Relaxed structures from a DFT study of Bi on Ir's site at the 1/2⟨110⟩ edge dislocation in Ir (Fm-3m)

They can include metastable forms and reference structures, such as a clean host or a free molecule. Learned potentials proposed many of the starting structures, and made any amorphous part.

The defect in the dipole's cell (BiIr743), relaxed in PBEsol with the first 506 atoms held:
744
Lattice="42.242 0 0 0.0701 26.5451 2.3458 0 0 9.383" pbc="T T T"
Ir 2.668 1.22 0.73
Ir 16.853 1.278 0.72
Ir 5.489 1.352 0.706
Ir 8.315 1.439 0.677
Ir 11.181 1.449 0.669
Ir 14.026 1.4 0.69
Ir 28.224 7.383 0.734
Ir 30.926 7.353 0.733
Ir 33.63 7.372 0.733
Ir 36.332 7.435 0.734
Ir 25.526 7.457 0.736
Ir 39.026 7.532 0.736
Ir 22.84 7.565 0.741
Ir 41.702 7.654 0.747
Ir 39.303 0.955 0.769
Ir 42.103 1.085 0.75
Ir 20.177 7.7 0.76
Ir 2.107 7.796 0.775
Ir 17.555 7.863 0.803
Ir 4.707 7.96 0.83
Ir 7.276 8.044 0.896
Ir 9.841 8.022 0.949
Ir 12.414 8.031 0.931
Ir 14.977 8.009 0.867
Ir 6.8 3.602 1.431
Ir 9.733 3.622 1.377
Ir 12.665 3.618 1.392
Ir 37.836 3.08 1.538
Ir 21.181 3.238 1.515
Ir 40.616 3.198 1.523
Ir 1.162 3.329 1.503
Ir 18.383 3.382 1.49
Ir 3.962 3.468 1.474
Ir 15.565 3.534 1.456
Ir 26.924 9.634 1.507
Ir 29.598 9.582 1.502
Ir 32.273 9.576 1.502
Ir 34.949 9.616 1.505
Ir 24.257 9.728 1.515
Ir 37.622 9.698 1.511
Ir 40.283 9.813 1.522
Ir 0.686 9.95 1.541
Ir 21.604 9.854 1.529
Ir 40.096 16.521 1.542
Ir 35.063 2.984 1.55
Ir 18.97 10.005 1.554
Ir 3.313 10.1 1.57
Ir 5.931 10.223 1.606
Ir 13.737 10.248 1.623
Ir 16.351 10.158 1.589
Ir 8.541 10.271 1.633
Ir 11.137 10.272 1.638
Ir 0.492 16.664 1.564
Ir 3.149 16.787 1.577
Ir 16.514 16.827 1.579
Ir 5.818 16.881 1.584
Ir 8.494 16.936 1.588
Ir 11.169 16.945 1.59
Ir 13.844 16.908 1.586
Ir 8.284 5.759 2.011
Ir 11.192 5.761 1.983
Ir 14.15 5.728 2.069
Ir 17.116 5.632 2.23
Ir 5.264 5.703 2.182
Ir 30.916 5.138 2.314
Ir 25.435 5.249 2.306
Ir 28.178 5.171 2.312
Ir 33.652 5.159 2.313
Ir 36.393 5.227 2.308
Ir 39.138 5.327 2.3
Ir 22.684 5.359 2.296
Ir 41.892 5.447 2.288
Ir 19.923 5.49 2.277
Ir 2.424 5.579 2.26
Ir 36.253 11.873 2.282
Ir 38.904 11.98 2.296
Ir 41.544 12.115 2.315
Ir 20.355 12.164 2.323
Ir 1.937 12.261 2.339
Ir 38.68 18.671 2.3
Ir 41.312 18.822 2.337
Ir 40.864 25.39 2.347
Ir 1.424 25.523 2.329
Ir 4.221 25.648 2.309
Ir 18.241 25.573 2.321
Ir 7.017 25.749 2.291
Ir 15.44 25.696 2.301
Ir 9.823 25.798 2.282
Ir 12.638 25.779 2.285
Ir 17.726 12.317 2.352
Ir 4.569 12.395 2.368
Ir 15.094 12.433 2.383
Ir 7.204 12.476 2.398
Ir 9.835 12.503 2.415
Ir 12.462 12.49 2.409
Ir 1.739 18.95 2.353
Ir 4.428 19.056 2.357
Ir 7.128 19.131 2.358
Ir 15.235 19.091 2.356
Ir 9.832 19.166 2.358
Ir 12.534 19.152 2.358
Ir 38.052 25.254 2.368
Ir 6.901 1.404 3.036
Ir 12.611 1.437 3.022
Ir 9.741 1.451 3.015
Ir 37.904 0.892 3.124
Ir 40.702 1.019 3.105
Ir 1.263 1.153 3.086
Ir 18.266 1.205 3.077
Ir 4.078 1.289 3.065
Ir 15.44 1.345 3.052
Ir 26.874 7.415 3.08
Ir 29.575 7.362 3.079
Ir 32.278 7.357 3.079
Ir 34.981 7.399 3.079
Ir 24.181 7.507 3.083
Ir 37.68 7.48 3.08
Ir 21.505 7.63 3.094
Ir 40.367 7.59 3.086
Ir 0.788 7.722 3.104
Ir 18.86 7.777 3.123
Ir 3.413 7.877 3.145
Ir 37.529 14.145 3.074
Ir 40.161 14.284 3.102
Ir 0.554 14.429 3.126
Ir 19.109 14.479 3.132
Ir 3.196 14.561 3.144
Ir 16.465 14.604 3.149
Ir 0.226 21.094 3.146
Ir 2.979 21.211 3.135
Ir 5.723 21.307 3.128
Ir 13.938 21.339 3.125
Ir 16.682 21.254 3.132
Ir 8.463 21.368 3.123
Ir 11.2 21.38 3.123
Ir 16.264 7.949 3.179
Ir 5.994 8.019 3.209
Ir 13.695 8.034 3.247
Ir 5.849 14.661 3.157
Ir 8.505 14.715 3.168
Ir 11.159 14.723 3.171
Ir 13.813 14.687 3.163
Ir 39.701 20.963 3.17
Ir 8.557 8.041 3.273
Ir 11.129 8.018 3.297
Ir 8.262 3.624 3.741
Ir 11.193 3.619 3.722
Ir 19.783 3.308 3.849
Ir 2.56 3.398 3.836
Ir 5.374 3.54 3.803
Ir 16.979 3.456 3.82
Ir 14.134 3.597 3.773
Ir 28.261 9.602 3.85
Ir 30.936 9.573 3.847
Ir 33.611 9.59 3.849
Ir 36.449 3.028 3.89
Ir 39.225 3.137 3.877
Ir 42.009 3.262 3.859
Ir 25.59 9.676 3.856
Ir 36.286 9.652 3.853
Ir 22.928 9.787 3.867
Ir 38.954 9.752 3.861
Ir 20.285 9.927 3.886
Ir 41.608 9.879 3.876
Ir 2.001 10.024 3.9
Ir 17.659 10.085 3.916
Ir 4.623 10.17 3.934
Ir 38.783 16.446 3.872
Ir 41.413 16.594 3.9
Ir 1.818 16.728 3.917
Ir 4.482 16.838 3.927
Ir 17.845 16.773 3.92
Ir 7.156 16.914 3.933
Ir 9.832 16.946 3.935
Ir 12.507 16.933 3.934
Ir 15.18 16.873 3.929
Ir 40.962 23.214 3.93
Ir 1.507 23.342 3.911
Ir 4.286 23.459 3.897
Ir 7.058 23.548 3.886
Ir 15.374 23.501 3.892
Ir 9.83 23.593 3.882
Ir 12.601 23.575 3.884
Ir 15.043 10.213 3.953
Ir 7.238 10.257 3.968
Ir 9.84 10.274 3.984
Ir 12.435 10.265 3.979
Ir 9.744 5.763 4.33
Ir 6.777 5.737 4.43
Ir 12.648 5.752 4.35
Ir 15.676 5.691 4.517
Ir 24.061 5.301 4.647
Ir 37.765 5.274 4.65
Ir 21.305 5.423 4.634
Ir 40.514 5.385 4.641
Ir 1.031 5.513 4.623
Ir 3.833 5.646 4.58
Ir 18.526 5.561 4.604
Ir 34.925 11.836 4.621
Ir 37.58 11.921 4.634
Ir 5.619 25.703 4.646
Ir 14.04 25.745 4.637
Ir 8.418 25.781 4.63
Ir 11.232 25.798 4.628
Ir 29.547 5.148 4.66
Ir 32.284 5.142 4.66
Ir 26.807 5.205 4.655
Ir 35.022 5.188 4.657
Ir 40.225 12.045 4.651
Ir 0.62 12.187 4.672
Ir 19.04 12.241 4.683
Ir 3.253 12.332 4.699
Ir 5.886 12.443 4.729
Ir 16.41 12.382 4.713
Ir 13.778 12.468 4.744
Ir 39.99 18.75 4.668
Ir 0.401 18.888 4.692
Ir 3.081 19.006 4.701
Ir 16.582 19.046 4.701
Ir 5.777 19.098 4.703
Ir 13.885 19.127 4.703
Ir 8.48 19.154 4.704
Ir 11.183 19.165 4.704
Ir 39.46 25.323 4.703
Ir 42.266 25.457 4.684
Ir 2.823 25.587 4.665
Ir 16.84 25.638 4.656
Ir 8.52 12.495 4.755
Ir 11.148 12.501 4.761
Ir 42.103 1.085 5.442
Ir 2.668 1.22 5.422
Ir 16.853 1.279 5.411
Ir 5.489 1.353 5.398
Ir 8.315 1.439 5.369
Ir 11.181 1.449 5.36
Ir 14.027 1.4 5.381
Ir 28.224 7.383 5.425
Ir 30.926 7.353 5.424
Ir 33.63 7.372 5.425
Ir 36.332 7.435 5.425
Ir 25.526 7.457 5.427
Ir 39.026 7.532 5.428
Ir 22.84 7.565 5.433
Ir 41.702 7.653 5.439
Ir 38.845 14.211 5.434
Ir 39.303 0.955 5.46
Ir 20.177 7.7 5.451
Ir 2.107 7.796 5.467
Ir 17.555 7.863 5.494
Ir 4.706 7.96 5.521
Ir 41.478 14.357 5.46
Ir 1.874 14.498 5.481
Ir 17.789 14.546 5.487
Ir 4.521 14.617 5.497
Ir 7.177 14.694 5.509
Ir 9.832 14.725 5.517
Ir 12.485 14.711 5.514
Ir 15.139 14.652 5.502
Ir 41.089 21.03 5.501
Ir 1.604 21.155 5.486
Ir 4.352 21.263 5.477
Ir 7.094 21.343 5.471
Ir 15.309 21.3 5.474
Ir 9.832 21.38 5.468
Ir 12.568 21.366 5.469
Ir 7.276 8.044 5.588
Ir 9.841 8.022 5.641
Ir 12.414 8.031 5.622
Ir 14.977 8.009 5.559
Ir 15.564 3.534 6.148
Ir 6.8 3.602 6.122
Ir 9.733 3.622 6.068
Ir 12.665 3.618 6.084
Ir 35.063 2.984 6.241
Ir 37.836 3.08 6.229
Ir 21.181 3.238 6.207
Ir 40.616 3.198 6.214
Ir 1.162 3.329 6.194
Ir 18.384 3.381 6.181
Ir 3.962 3.468 6.166
Ir 26.924 9.634 6.198
Ir 29.598 9.582 6.194
Ir 32.273 9.576 6.193
Ir 34.949 9.616 6.197
Ir 24.257 9.728 6.206
Ir 37.622 9.698 6.203
Ir 40.283 9.813 6.213
Ir 0.686 9.95 6.232
Ir 21.604 9.854 6.221
Ir 18.97 10.005 6.245
Ir 40.096 16.521 6.234
Ir 2.897 23.403 6.249
Ir 16.763 23.449 6.244
Ir 5.673 23.508 6.236
Ir 13.988 23.544 6.232
Ir 8.444 23.577 6.229
Ir 11.215 23.592 6.228
Ir 3.313 10.1 6.262
Ir 5.931 10.223 6.298
Ir 13.737 10.248 6.314
Ir 16.351 10.158 6.28
Ir 8.541 10.271 6.324
Ir 11.137 10.272 6.33
Ir 0.492 16.664 6.256
Ir 3.149 16.787 6.269
Ir 16.514 16.827 6.271
Ir 5.818 16.881 6.276
Ir 8.494 16.936 6.28
Ir 11.169 16.945 6.281
Ir 13.844 16.908 6.277
Ir 39.565 23.145 6.288
Ir 0.115 23.28 6.266
Ir 8.284 5.759 6.702
Ir 11.192 5.761 6.675
Ir 14.15 5.728 6.76
Ir 17.116 5.632 6.922
Ir 5.264 5.703 6.873
Ir 30.916 5.138 7.006
Ir 25.435 5.249 6.998
Ir 28.178 5.17 7.004
Ir 33.652 5.159 7.005
Ir 36.393 5.227 7
Ir 39.138 5.327 6.992
Ir 22.684 5.359 6.987
Ir 41.892 5.447 6.98
Ir 19.923 5.49 6.968
Ir 2.424 5.579 6.952
Ir 36.253 11.873 6.973
Ir 38.904 11.98 6.988
Ir 41.544 12.115 7.006
Ir 20.355 12.164 7.015
Ir 1.936 12.261 7.031
Ir 17.726 12.317 7.043
Ir 38.68 18.671 6.992
Ir 41.312 18.822 7.029
Ir 1.739 18.95 7.044
Ir 4.428 19.056 7.048
Ir 7.128 19.131 7.049
Ir 15.235 19.091 7.048
Ir 9.832 19.166 7.05
Ir 12.534 19.152 7.049
Ir 40.864 25.39 7.039
Ir 1.424 25.523 7.02
Ir 4.221 25.648 7.001
Ir 18.241 25.573 7.013
Ir 7.017 25.749 6.983
Ir 15.441 25.696 6.992
Ir 9.823 25.798 6.973
Ir 12.638 25.779 6.977
Ir 4.569 12.395 7.059
Ir 15.094 12.433 7.075
Ir 7.204 12.476 7.089
Ir 9.835 12.503 7.106
Ir 12.462 12.49 7.101
Ir 38.052 25.254 7.06
Ir 15.44 1.345 7.743
Ir 6.901 1.405 7.728
Ir 12.611 1.437 7.714
Ir 9.741 1.451 7.706
Ir 37.904 0.892 7.816
Ir 40.702 1.019 7.797
Ir 1.264 1.153 7.778
Ir 18.266 1.205 7.769
Ir 4.078 1.289 7.756
Ir 26.874 7.415 7.772
Ir 29.575 7.362 7.77
Ir 32.278 7.357 7.77
Ir 34.981 7.399 7.771
Ir 24.181 7.507 7.775
Ir 37.68 7.48 7.772
Ir 21.505 7.63 7.786
Ir 40.367 7.59 7.777
Ir 0.788 7.722 7.796
Ir 18.86 7.777 7.815
Ir 3.413 7.877 7.837
Ir 37.529 14.145 7.766
Ir 40.161 14.284 7.794
Ir 0.554 14.429 7.817
Ir 19.109 14.479 7.824
Ir 3.196 14.561 7.835
Ir 16.465 14.604 7.841
Ir 5.849 14.661 7.849
Ir 0.226 21.094 7.838
Ir 2.979 21.211 7.827
Ir 5.723 21.307 7.819
Ir 13.938 21.339 7.817
Ir 16.682 21.254 7.824
Ir 8.463 21.368 7.815
Ir 11.2 21.38 7.814
Ir 16.264 7.949 7.87
Ir 5.994 8.019 7.9
Ir 13.695 8.034 7.938
Ir 8.505 14.715 7.86
Ir 11.159 14.723 7.863
Ir 13.813 14.687 7.855
Ir 39.701 20.963 7.862
Ir 8.558 8.041 7.964
Ir 11.129 8.018 7.988
Ir 8.262 3.625 8.433
Ir 11.194 3.619 8.413
Ir 19.783 3.308 8.541
Ir 2.56 3.398 8.527
Ir 5.374 3.54 8.494
Ir 16.979 3.456 8.511
Ir 14.134 3.597 8.465
Ir 28.261 9.602 8.542
Ir 30.935 9.573 8.539
Ir 33.611 9.59 8.54
Ir 25.59 9.676 8.547
Ir 36.286 9.652 8.545
Ir 36.449 3.028 8.582
Ir 39.225 3.137 8.568
Ir 42.009 3.262 8.551
Ir 22.928 9.787 8.558
Ir 38.954 9.752 8.553
Ir 20.285 9.927 8.577
Ir 41.608 9.879 8.567
Ir 2.001 10.024 8.591
Ir 17.659 10.085 8.608
Ir 4.623 10.17 8.625
Ir 15.043 10.213 8.644
Ir 38.783 16.446 8.564
Ir 41.413 16.594 8.592
Ir 1.818 16.728 8.609
Ir 4.482 16.838 8.619
Ir 17.845 16.773 8.612
Ir 7.156 16.914 8.624
Ir 9.832 16.946 8.627
Ir 12.507 16.933 8.625
Ir 15.18 16.873 8.62
Ir 40.962 23.214 8.622
Ir 1.507 23.342 8.603
Ir 4.286 23.459 8.588
Ir 7.058 23.548 8.577
Ir 15.374 23.501 8.583
Ir 9.83 23.593 8.574
Ir 12.601 23.575 8.575
Ir 7.238 10.257 8.659
Ir 9.84 10.274 8.675
Ir 12.435 10.265 8.671
Ir 9.744 5.764 9.022
Ir 12.648 5.752 9.041
Ir 6.776 5.737 9.122
Ir 15.676 5.691 9.209
Ir 26.807 5.205 9.347
Ir 35.022 5.188 9.348
Ir 24.061 5.301 9.339
Ir 37.765 5.274 9.342
Ir 21.305 5.423 9.326
Ir 40.515 5.385 9.332
Ir 1.031 5.513 9.315
Ir 3.833 5.646 9.271
Ir 18.526 5.561 9.295
Ir 34.925 11.836 9.313
Ir 37.58 11.921 9.326
Ir 40.225 12.045 9.342
Ir 16.84 25.638 9.348
Ir 5.619 25.703 9.337
Ir 14.04 25.745 9.329
Ir 8.418 25.781 9.322
Ir 11.232 25.798 9.319
Ir 29.547 5.148 9.351
Ir 32.284 5.142 9.352
Ir 0.62 12.187 9.363
Ir 19.04 12.241 9.374
Ir 3.253 12.332 9.39
Ir 5.886 12.443 9.421
Ir 16.41 12.382 9.404
Ir 8.52 12.495 9.446
Ir 13.777 12.468 9.436
Ir 39.99 18.75 9.36
Ir 0.401 18.888 9.384
Ir 3.081 19.006 9.393
Ir 16.582 19.046 9.392
Ir 5.777 19.098 9.395
Ir 13.885 19.127 9.395
Ir 8.48 19.154 9.395
Ir 11.183 19.165 9.395
Ir 39.46 25.323 9.395
Ir 42.266 25.457 9.375
Ir 2.823 25.587 9.356
Ir 11.148 12.501 9.452
Ir 38.845 14.211 10.126
Ir 41.478 14.357 10.152
Ir 1.874 14.498 10.172
Ir 17.789 14.546 10.179
Ir 4.521 14.617 10.188
Ir 7.177 14.694 10.201
Ir 9.832 14.725 10.209
Ir 12.485 14.711 10.206
Ir 15.139 14.652 10.194
Ir 41.089 21.03 10.192
Ir 1.604 21.155 10.178
Ir 4.352 21.263 10.168
Ir 7.094 21.343 10.162
Ir 15.309 21.3 10.166
Ir 9.832 21.38 10.16
Ir 12.568 21.366 10.161
Ir 2.897 23.403 10.941
Ir 16.763 23.449 10.936
Ir 5.673 23.508 10.928
Ir 13.988 23.544 10.924
Ir 8.444 23.577 10.92
Ir 11.215 23.592 10.92
Ir 39.565 23.145 10.979
Ir 0.115 23.28 10.957
Ir 19.669 1.138 0.74
Ir 28.098 0.717 0.78
Ir 30.899 0.699 0.795
Ir 25.298 0.846 0.762
Ir 33.729 0.768 0.8
Ir 36.52 0.848 0.788
Ir 22.483 0.997 0.751
Ir 29.52 2.921 1.547
Ir 32.287 2.928 1.549
Ir 26.756 2.987 1.537
Ir 23.975 3.106 1.526
Ir 29.65 16.222 1.473
Ir 32.247 16.225 1.47
Ir 27.041 16.284 1.493
Ir 34.854 16.266 1.487
Ir 24.427 16.406 1.52
Ir 37.471 16.375 1.514
Ir 21.807 16.566 1.55
Ir 19.169 16.708 1.568
Ir 33.518 18.444 2.21
Ir 28.4 18.46 2.198
Ir 30.948 18.469 2.18
Ir 28.285 11.819 2.275
Ir 30.942 11.786 2.27
Ir 33.598 11.806 2.274
Ir 25.632 11.897 2.288
Ir 22.987 12.014 2.303
Ir 36.087 18.521 2.257
Ir 25.832 18.551 2.269
Ir 23.231 18.724 2.32
Ir 20.588 18.864 2.34
Ir 26.709 25.115 2.349
Ir 23.841 25.297 2.339
Ir 21.033 25.444 2.332
Ir 17.921 18.991 2.352
Ir 29.54 25.001 2.386
Ir 32.457 25.097 2.415
Ir 35.268 25.16 2.396
Ir 29.632 14.007 3.036
Ir 32.261 14.004 3.036
Ir 29.496 0.698 3.132
Ir 26.703 0.775 3.117
Ir 35.126 0.805 3.142
Ir 23.892 0.921 3.103
Ir 21.076 1.069 3.093
Ir 34.894 14.048 3.053
Ir 26.999 14.07 3.057
Ir 24.365 14.177 3.085
Ir 21.738 14.327 3.11
Ir 24.829 20.848 3.125
Ir 22.104 21.006 3.134
Ir 19.406 21.141 3.133
Ir 32.321 0.736 3.151
Ir 36.898 20.843 3.225
Ir 34.057 20.766 3.346
Ir 31.232 20.736 3.436
Bi 28.094 20.831 3.464
Ir 28.351 16.249 3.826
Ir 30.946 16.222 3.81
Ir 33.549 16.236 3.823
Ir 36.162 16.312 3.846
Ir 28.138 2.946 3.888
Ir 30.903 2.918 3.893
Ir 25.368 3.042 3.877
Ir 33.68 2.959 3.897
Ir 22.579 3.173 3.866
Ir 25.732 16.323 3.85
Ir 23.119 16.49 3.884
Ir 20.492 16.64 3.905
Ir 26.425 22.984 3.946
Ir 23.679 23.122 3.917
Ir 20.916 23.27 3.912
Ir 18.14 23.393 3.902
Ir 32.57 22.914 4.035
Ir 35.388 22.973 3.995
Ir 38.185 23.08 3.954
Ir 29.76 22.9 4.104
Ir 32.239 18.446 4.532
Ir 29.613 11.797 4.618
Ir 32.268 11.792 4.619
Ir 26.959 11.85 4.627
Ir 24.309 11.954 4.641
Ir 27.09 18.42 4.625
Ir 29.682 18.466 4.558
Ir 34.8 18.471 4.577
Ir 37.376 18.592 4.627
Ir 24.541 18.654 4.636
Ir 21.67 12.087 4.659
Ir 21.913 18.793 4.677
Ir 19.257 18.931 4.694
Ir 28.131 25.022 4.715
Ir 25.242 25.226 4.702
Ir 36.669 25.207 4.728
Ir 22.435 25.376 4.685
Ir 19.634 25.511 4.672
Ir 31.057 25.082 4.778
Ir 33.867 25.126 4.754
Ir 22.481 0.998 5.445
Ir 19.67 1.138 5.432
Ir 28.315 14.032 5.389
Ir 30.945 14.006 5.379
Ir 33.577 14.019 5.389
Ir 25.683 14.114 5.419
Ir 36.211 14.091 5.41
Ir 23.053 14.258 5.445
Ir 28.099 0.718 5.473
Ir 30.899 0.701 5.488
Ir 25.299 0.844 5.455
Ir 33.73 0.77 5.495
Ir 36.52 0.847 5.48
Ir 20.424 14.403 5.466
Ir 26.187 20.742 5.55
Ir 23.485 20.94 5.484
Ir 38.315 20.897 5.532
Ir 20.766 21.076 5.477
Ir 18.036 21.199 5.478
Ir 35.467 20.795 5.631
Ir 32.573 20.745 5.761
Ir 29.748 20.747 5.9
Ir 29.519 2.923 6.237
Ir 32.286 2.929 6.24
Ir 26.756 2.989 6.227
Ir 23.977 3.105 6.217
Ir 29.643 16.24 6.169
Ir 32.245 16.226 6.163
Ir 27.046 16.277 6.198
Ir 34.854 16.265 6.179
Ir 24.429 16.411 6.216
Ir 37.47 16.376 6.205
Ir 21.806 16.563 6.241
Ir 19.17 16.708 6.26
Ir 27.959 22.786 6.316
Ir 25.102 23.04 6.28
Ir 36.783 23.017 6.316
Ir 22.303 23.199 6.26
Ir 19.528 23.331 6.251
Ir 31.152 22.906 6.407
Ir 33.974 22.929 6.363
Ir 33.519 18.448 6.9
Ir 28.39 18.541 6.893
Ir 30.954 18.461 6.873
Ir 36.086 18.52 6.949
Ir 28.285 11.817 6.969
Ir 30.94 11.789 6.962
Ir 33.597 11.806 6.966
Ir 25.633 11.896 6.981
Ir 22.989 12.017 6.994
Ir 25.825 18.545 6.965
Ir 23.227 18.719 7.01
Ir 20.588 18.864 7.031
Ir 17.922 18.992 7.044
Ir 26.706 25.109 7.037
Ir 23.839 25.299 7.041
Ir 21.033 25.445 7.023
Ir 29.534 25.001 7.07
Ir 32.467 25.101 7.117
Ir 35.266 25.159 7.086
Ir 29.631 14.013 7.724
Ir 32.26 14.005 7.727
Ir 34.894 14.048 7.744
Ir 26.999 14.073 7.747
Ir 29.499 0.7 7.827
Ir 32.321 0.735 7.841
Ir 26.698 0.779 7.808
Ir 35.123 0.803 7.833
Ir 23.892 0.921 7.794
Ir 21.078 1.067 7.785
Ir 24.367 14.183 7.778
Ir 21.738 14.327 7.801
Ir 24.83 20.85 7.819
Ir 22.119 21.007 7.826
Ir 19.409 21.141 7.824
Ir 36.898 20.841 7.916
Ir 34.021 20.77 8.045
Ir 31.197 20.73 8.152
Ir 28.128 20.796 8.216
Ir 30.945 16.224 8.507
Ir 33.549 16.236 8.513
Ir 28.352 16.253 8.521
Ir 36.162 16.312 8.537
Ir 28.138 2.948 8.581
Ir 30.9 2.917 8.584
Ir 25.369 3.042 8.568
Ir 33.679 2.96 8.588
Ir 22.58 3.172 8.557
Ir 25.739 16.34 8.551
Ir 23.12 16.49 8.575
Ir 20.492 16.641 8.598
Ir 26.48 22.903 8.6
Ir 23.691 23.128 8.618
Ir 38.183 23.08 8.646
Ir 20.919 23.268 8.603
Ir 18.142 23.393 8.593
Ir 32.545 22.919 8.734
Ir 35.384 22.968 8.684
Ir 29.704 22.857 8.767
Ir 32.24 18.434 9.232
Ir 29.672 18.496 9.215
Ir 26.958 11.849 9.319
Ir 29.613 11.796 9.309
Ir 32.268 11.791 9.308
Ir 24.309 11.952 9.331
Ir 27.119 18.492 9.273
Ir 34.801 18.472 9.267
Ir 24.544 18.649 9.337
Ir 37.376 18.592 9.319
Ir 21.671 12.089 9.35
Ir 21.916 18.795 9.37
Ir 19.259 18.931 9.386
Ir 28.132 25.049 9.386
Ir 31.016 25.068 9.45
Ir 33.863 25.123 9.445
Ir 25.272 25.204 9.378
Ir 36.666 25.206 9.417
Ir 22.436 25.374 9.375
Ir 19.636 25.511 9.363
Ir 28.314 14.033 10.078
Ir 30.944 14.005 10.071
Ir 33.576 14.02 10.08
Ir 25.682 14.113 10.11
Ir 36.211 14.091 10.101
Ir 23.053 14.256 10.136
Ir 26.19 20.759 10.142
Ir 20.424 14.403 10.158
Ir 23.496 20.942 10.176
Ir 38.314 20.897 10.225
Ir 20.766 21.076 10.167
Ir 18.036 21.199 10.169
Ir 35.468 20.796 10.316
Ir 32.597 20.746 10.445
Ir 29.742 20.768 10.466
Ir 27.908 22.845 10.897
Ir 19.525 23.331 10.943
Ir 25.115 23.038 10.974
Ir 36.784 23.019 11.007
Ir 22.298 23.197 10.953
Ir 31.147 22.895 11.1
Ir 33.982 22.932 11.055
